Relaxed structures: amorphous Al67Si27Zr6 oxide

A learned potential made each cell by melting and quenching, and DFT then relaxed it at 0 K.

A cell of the glass, with its volume free (Al26O63Si10Zr2), relaxed in r2SCAN+rVV10:
101
Lattice="10.6678 0 0 0 10.6678 0 0 0 10.6678" pbc="T T T"
Si 2.923 3.237 0.131
Al 8.25 5.033 0.278
O 8.837 3.364 0.368
O 6.362 5.058 0.448
O 1.473 2.855 0.559
O 4.721 9.639 0.553
Al 5.219 2.382 1.12
O 10.385 0.773 1.469
O 3.852 3.667 1.478
O 2.464 5.925 1.452
Al 0.432 2.338 1.86
O 8.225 5.278 2
Si 4.272 10.109 2.01
O 2.723 10.527 2.033
O 5.071 0.98 2.281
O 6.329 3.043 2.412
Al 6.492 4.905 2.435
Si 3.386 5.037 2.389
O 0.5 8.802 2.613
O 10.621 3.762 2.827
O 4.852 5.621 2.789
Al 9.436 4.937 3.19
O 4.653 9.076 3.159
O 8.589 8.69 3.25
Zr 1.202 10.535 3.293
O 1.391 1.908 3.354
Si 6.117 1.692 3.458
O 10.138 6.501 3.468
Si 10.056 8.133 3.543
O 7.337 0.717 3.647
O 2.663 4.482 3.675
O 6.805 5.363 4.096
Al 1.224 3.513 4.284
Al 8.25 10.05 4.278
O 9.914 0.125 4.489
Al 5.213 5.931 4.746
Al 3.927 8.672 4.686
O 5.419 2.185 4.759
O 2.469 9.749 4.835
O 9.127 4.707 4.928
O 3.681 6.91 4.918
O 10.494 8.176 5.185
O 1.074 5.244 5.277
Al 10.379 6.291 5.319
O 0.053 2.783 5.643
Al 2.843 5.297 5.607
Al 7.662 5.723 5.597
O 2.576 3.128 5.711
O 4.544 4.577 5.659
O 7.768 9.21 5.789
O 5.098 9.341 5.841
Al 10.114 0.883 6.049
Al 4.331 2.758 5.983
O 6.258 6.775 5.972
O 8.939 6.722 6.301
Al 9.249 3.629 6.438
O 3.889 0.97 6.512
Al 2.521 10.477 6.459
O 1.121 0.794 6.65
O 7.392 4.28 6.627
Al 6.458 8.335 6.702
O 8.829 1.919 6.839
Al 1.402 2.5 6.799
Al 9.274 8.489 6.756
O 9.539 10.236 7.221
Al 5.079 10.447 7.252
O 2.632 5.508 7.379
O 10.023 4.661 7.632
O 2.519 9.269 7.73
O 5.214 2.987 7.788
Al 8.288 0.605 7.895
O 6.532 0.662 7.926
Si 6.449 4.077 7.914
O 10.581 7.767 8.012
O 7.934 8.221 8.108
O 5.417 8.74 8.127
O 1.622 3.124 8.367
Si 1.999 4.667 8.546
Al 10.21 6.103 8.543
O 5.984 5.468 8.603
Al 1.1 8.89 8.763
O 4.273 0.211 8.85
O 7.548 3.402 8.919
Al 5.29 1.596 9.062
O 1.035 5.668 9.468
Zr 3.98 8.984 9.487
O 8.768 1.048 9.624
O 0.57 10.26 9.612
Si 8.144 7.932 9.694
O 3.096 4.554 9.83
O 8.913 6.33 9.842
Si 5.757 6.198 10.041
O 2.144 8.04 9.952
Si 7.979 2.387 10.111
O 4.283 6.8 10.181
O 6.722 7.47 10.327
O 4.087 2.188 10.36
O 6.458 1.888 10.548
Al 2.506 6.408 10.468
O 8.888 9.071 10.515
Al 9.942 10.527 10.659

A cell of the glass, with its volume free (Al24O62Si10Zr3), relaxed in r2SCAN+rVV10:
99
Lattice="10.6186 0 0 0 10.6186 0 0 0 10.6186" pbc="T T T"
O 3.983 4.094 0.139
O 4.763 1.578 0.214
Si 8.85 2.053 0.172
Si 3.554 2.583 0.167
O 5.462 6.48 0.285
Al 6.082 0.539 0.427
Al 1.366 1.3 0.433
O 1.614 10.191 0.432
O 10.359 1.714 0.472
Al 8.323 5.238 0.498
Zr 3.158 5.843 0.759
O 7.791 0.977 0.908
O 8.479 3.467 0.897
O 2.226 7.796 1.068
O 1.502 4.791 1.266
O 9.744 5.926 1.329
O 2.559 2.21 1.501
O 7.235 5.283 1.933
Al 2.015 9.291 1.887
Al 5.988 6.601 2.081
O 5.889 0.196 2.193
Si 0.268 5.197 2.2
O 6.858 8.153 2.189
O 4.209 6.58 2.346
O 3.39 10.052 2.498
O 9.038 9.667 2.646
Al 7.643 0.597 2.695
Al 8.185 3.888 2.71
O 10.086 3.912 2.949
O 0.219 0.896 3.144
Al 3.044 2.821 3.139
Si 4.555 0.222 3.183
O 0.881 8.945 3.233
O 8.036 2.177 3.326
Si 7.834 8.64 3.349
O 3.408 4.492 3.491
O 1.062 5.975 3.498
O 4.283 1.728 3.588
Si 10.344 10.077 3.632
Al 10.615 2.452 3.968
Al 4.144 6.071 4.068
O 5.869 6.343 4.095
O 7.297 10.079 4.092
O 1.645 2.957 4.186
O 8.372 7.452 4.271
Al 1.381 7.556 4.298
O 7.84 4.398 4.401
O 3.19 7.855 4.447
O 4.815 10.01 4.65
Al 1.945 4.68 4.708
Al 7.414 6.046 4.841
Al 7.918 2.775 5.183
O 9.96 9.943 5.157
O 9.665 2.204 5.406
O 6.472 1.742 5.48
Si 3.74 8.99 5.503
O 3.237 5.641 5.626
Al 6.36 10.523 5.611
O 0.683 7.538 5.788
O 0.668 4.689 5.887
O 2.445 9.898 5.913
O 7.268 9.145 6.354
Al 8.95 9.745 6.521
O 5.223 4.043 6.576
O 7.407 6.142 6.599
Al 5.138 2.223 6.803
O 4.557 8.576 6.809
O 8.221 3.391 6.911
O 3.424 2.007 6.972
O 5.643 0.361 7.2
Al 3.913 5.064 7.162
O 8.543 0.651 7.266
Al 9.556 2.203 7.268
Al 0.19 7.53 7.382
Al 7.592 7.706 7.35
Si 1.955 10.222 7.433
Si 0.823 4.689 7.472
O 9.258 8.316 7.53
O 1.002 0.885 7.575
Al 2.049 2.391 7.945
O 2.418 4.317 7.856
Zr 6.866 4.46 7.931
O 0.278 3.198 7.974
O 1.202 8.855 8.102
O 0.232 5.992 8.18
O 6.119 2.546 8.334
O 5.027 5.889 8.331
Al 4.958 9.718 8.275
Al 7.117 1.07 8.373
O 3.198 10.221 8.507
O 6.774 7.78 8.837
O 8.503 1.985 9.232
Si 5.465 7.063 9.415
O 7.772 5.23 9.499
O 2.71 6.594 9.548
O 4.521 8.444 9.52
O 6.312 10.476 9.468
O 2.346 2.115 9.731
Zr 2.468 8.502 9.754

A cell of the glass, with its volume free (Al24O60Si10Zr2), relaxed in r2SCAN+rVV10:
96
Lattice="10.2503 0 0 0 10.2503 0 0 0 10.2503" pbc="T T T"
Al 4.891 2.518 0.117
O 0.225 4.284 0.418
O 0.147 8.145 0.453
Zr 8.731 9.519 0.487
O 3.209 3.91 0.638
Al 7.174 4.899 0.609
Si 2.438 0.606 0.786
O 5.584 4.102 0.798
O 6.685 9.345 0.809
O 6.312 1.706 0.907
Al 1.602 3.281 0.853
O 3.961 1.163 1.057
O 4.382 6.421 1.107
Al 3.334 7.853 1.068
Si 7.918 1.902 1.203
Si 4.276 4.86 1.439
Al 5.434 0.214 1.637
O 8.288 3.442 1.561
O 4.547 8.883 1.935
Zr 6.611 7.591 1.967
O 8.641 8.07 2.04
O 1.629 0.329 2.13
Al 9.825 4.304 2.185
O 7.418 5.684 2.2
Al 0.259 7.575 2.194
O 2.084 7.948 2.262
O 8.173 0.77 2.354
O 1.08 3.214 2.606
O 0.397 5.88 2.579
O 4.134 4.601 3.024
Al 1.833 9.343 3.369
O 5.501 0.801 3.458
O 6.531 8.913 3.51
O 4.931 6.963 3.682
Al 7.257 0.288 3.838
O 0.301 8.532 3.771
O 9.354 4.422 3.914
Al 7.798 5.18 3.86
Al 4.775 8.73 3.896
Si 1.429 2.566 4.149
O 2.953 2.156 4.229
O 6.573 4.048 4.222
Si 4.01 5.702 4.222
O 3.329 9.69 4.242
Al 0.748 5.401 4.383
O 0.426 1.372 4.485
O 2.479 5.915 4.545
Al 4.225 1.106 4.717
O 7.679 6.775 4.693
O 8.559 9.776 4.772
O 7.693 1.803 4.937
Al 9.173 8.074 4.859
O 1.151 3.768 5.3
Al 9.254 1.033 5.365
Si 6.687 3.021 5.445
O 0.001 6.553 5.452
O 4.93 5.546 5.631
Al 6.2 6.886 5.695
O 5.287 8.415 5.741
O 5.221 2.379 5.783
O 4.191 0.336 6.524
O 7.489 3.859 6.626
O 9.041 8.276 6.652
O 6.788 10.193 6.929
Si 5.334 9.516 7.009
O 9.463 0.755 7.083
Al 1.55 3.47 7.098
O 3.306 3.703 7.097
Al 9.92 6.87 7.113
O 2.006 1.673 7.329
Al 3.847 1.97 7.322
Al 4.429 4.988 7.265
O 6.811 6.584 7.38
Al 8.357 9.672 7.431
O 3.567 6.397 7.776
Si 7.309 4.915 7.894
O 9.024 5.598 7.894
O 0.088 2.986 8.116
O 1.069 7.632 8.071
O 1.273 5.097 8.2
Al 0.528 1.254 8.252
O 5.739 4.597 8.296
O 5.232 8.681 8.392
Si 2.183 6.408 8.488
O 4.637 1.945 8.818
Al 6.613 7.693 8.854
Al 9.788 4.373 9.008
O 8.051 8.79 8.951
O 0.389 9.918 9.076
O 7.951 4.257 9.379
Si 1.225 8.587 9.554
O 2.283 7.112 9.961
O 8.793 1.265 10.243
O 1.641 1.766 10.21
O 6.841 6.627 10.226
O 2.595 9.41 10.202

A cell of the glass, with its volume free (Al24O60Si10Zr2), relaxed in r2SCAN+rVV10:
96
Lattice="10.279 0 0 0 10.279 0 0 0 10.279" pbc="T T T"
O 3.801 6.821 0.09
O 8.816 3.782 0.161
Al 7.317 4.687 0.199
O 5.92 8.307 0.248
O 5.755 3.806 0.277
O 7.49 6.544 0.295
Si 0.81 0.858 0.973
Al 0.074 3.735 0.96
Al 2.831 5.606 1.013
Si 1.491 8.406 0.959
O 2.965 9.181 1.012
Si 6.454 0.192 1.439
Si 6.869 7.634 1.394
O 1.657 4.25 1.472
O 2.194 1.382 1.635
O 10.05 1.999 1.644
O 7.633 9.202 1.572
O 0.51 9.594 1.572
O 7.3 1.495 1.841
O 1.608 6.976 1.84
O 4.454 2.233 1.884
O 7.201 4.524 2.054
O 3.915 4.729 2.084
Al 5.448 3.865 2.164
Al 3.645 0.47 2.26
Al 2.84 3.191 2.32
O 5.215 9.956 2.315
O 9.734 4.928 2.452
O 9.301 7.58 2.6
O 6.255 6.969 2.668
Al 8.668 1.873 2.801
Al 0.254 6.461 2.981
Al 8.731 9.099 3.079
Si 8.29 4.696 3.234
O 9.017 0.453 3.709
O 2.394 2.864 3.935
O 5.716 3.881 3.915
O 3.105 0.202 3.96
O 8.552 3.237 3.977
O 7.29 8.836 4.127
Al 6.827 7.133 4.342
O 6.268 1.341 4.404
O 8.067 5.822 4.366
O 0.466 6.479 4.755
O 0.36 9.418 4.774
Al 2.986 1.689 4.982
Si 5.854 2.752 4.999
Al 2.046 9.624 5.134
Al 6.579 10.099 5.138
Si 9.62 0.277 5.382
O 5.6 7.182 5.517
O 10.033 1.839 5.617
O 2.708 5.184 5.592
O 2.791 8.167 5.622
O 4.364 2.601 5.763
Si 9.563 6.375 5.915
O 8.101 0.003 6.026
Al 8.855 3.177 5.981
O 6.968 3.202 6.176
Al 2.063 6.638 6.183
O 8.509 7.574 6.161
O 2.136 0.765 6.251
O 9.342 4.844 6.444
O 5.399 9.99 6.438
Al 3.465 4.008 6.508
Zr 4.56 8.087 6.847
O 0.498 6.924 7.146
O 10.078 10.023 7.169
Al 8.569 9.014 7.304
O 2.207 3.167 7.513
O 9.271 2.679 7.733
O 4.711 4.482 7.696
O 3.126 6.809 7.662
Zr 0.68 1.464 7.78
Al 6.249 3.603 7.8
Al 5.705 0.189 8.273
O 5.629 6.903 8.338
O 7.086 9.29 8.291
O 5.782 2.004 8.377
O 7.447 4.595 8.615
O 4.307 9.369 8.648
Al 9.233 4.151 8.714
O 8.895 7.812 8.705
Al 4.156 5.907 8.766
Si 0.066 7.052 8.771
Si 2.372 3.385 9.149
Al 7.029 7.654 9.095
O 10.189 5.552 9.249
O 0.815 3.149 9.571
O 2.88 4.853 9.567
O 0.732 0.634 9.659
O 3.374 2.268 9.665
O 1.06 7.917 9.741
Al 5.046 2.231 10.132
Al 4.21 8.513 10.175
O 5.796 0.588 10.272

A cell of the glass, with its volume free (Al26O63Si10Zr2), relaxed in r2SCAN+rVV10:
101
Lattice="10.5002 0 0 0 10.5002 0 0 0 10.5002" pbc="T T T"
O 8.634 8.372 0.013
O 3.584 4.119 0.106
O 9.585 6.068 0.13
Al 5.267 3.728 0.29
Si 0.275 4.952 0.294
Al 6.758 8.299 0.401
O 1.783 1.632 0.452
O 1.568 5.874 0.563
O 3.95 6.73 0.613
O 9.69 0.255 0.853
Si 3.047 5.401 0.896
O 6.955 10.018 0.861
Al 6.094 1.013 1.048
Al 10.336 1.991 1.037
O 0.707 8.335 1.365
O 0.137 3.872 1.52
Al 9.699 7.418 1.501
O 4.534 0.892 1.681
Al 2.887 1.068 1.807
Al 8.36 10.392 1.969
O 7.438 1.628 2.057
O 5.38 3.722 2.095
O 6.146 7.847 2.099
O 3.141 5.063 2.482
O 8.628 8.426 2.475
O 2.199 10.195 2.492
Si 1.602 8.745 2.627
O 8.373 4.302 2.67
O 10.43 1.654 2.771
O 10.289 6.309 2.871
O 2.955 7.767 2.961
O 2.565 2.309 3.06
Al 4.719 8.069 3.091
Al 9.987 4.582 3.227
Zr 7.032 3.183 3.34
Al 3.965 3.556 3.272
Al 7.242 8.57 3.582
O 7.935 10.275 3.705
Si 1.069 2.04 3.805
Al 3.138 6.129 3.945
O 0.763 8.645 4.038
O 5.486 9.248 4.127
O 0.737 3.58 4.302
O 4.773 6.736 4.316
O 5.038 2.502 4.376
Al 0.113 6.858 4.566
O 3.576 4.537 4.744
O 6.804 4.659 4.913
O 1.666 6.089 4.89
O 1.04 0.865 4.961
O 8.192 2.501 5.019
Al 8.126 0.755 5.104
O 9.523 5.274 5.062
O 7.341 7.461 5.082
Al 6.075 6.188 5.35
Al 1.965 4.343 5.469
Al 0.187 9.573 5.525
Si 4.325 2.256 5.814
Al 5.237 9.858 5.751
O 3.941 0.606 5.878
O 2.693 2.586 5.879
O 10.006 7.898 5.866
O 6.763 0.2 6.066
O 9.256 10.44 6.144
Al 2.188 0.872 6.336
Zr 8.278 4.319 6.295
Al 8.474 7.419 6.514
O 1.508 9.757 6.802
O 1.493 4.537 7.1
O 6.427 5.74 7.062
O 4.82 8.949 7.139
O 5.067 2.668 7.158
Al 7.752 10.171 7.515
O 9.981 2.873 7.553
O 8.846 6 7.617
O 7.903 8.458 7.78
O 7.658 2.681 7.97
Si 0.932 3.463 8.084
O 1.751 1.985 8.208
Al 1.345 8.846 8.339
O 6.312 0.348 8.51
Al 6.056 2.14 8.49
O 4.549 6.396 8.62
Al 4.873 9.846 8.613
O 8.955 0.433 8.682
Si 8.999 2.087 8.678
Si 6.067 5.847 8.667
O 10.305 8.232 8.807
O 3.553 0.426 9.12
Al 8.826 7.145 9.127
O 2.7 8.133 9.075
O 6.096 4.419 9.401
O 1.009 10.275 9.398
Si 2.099 0.965 9.484
O 0.727 4.127 9.498
O 6.999 6.814 9.633
Si 4 7.477 9.669
Al 9.799 9.702 9.907
O 5.13 8.663 9.951
O 9.377 2.532 10.145
O 5.795 2.153 10.239
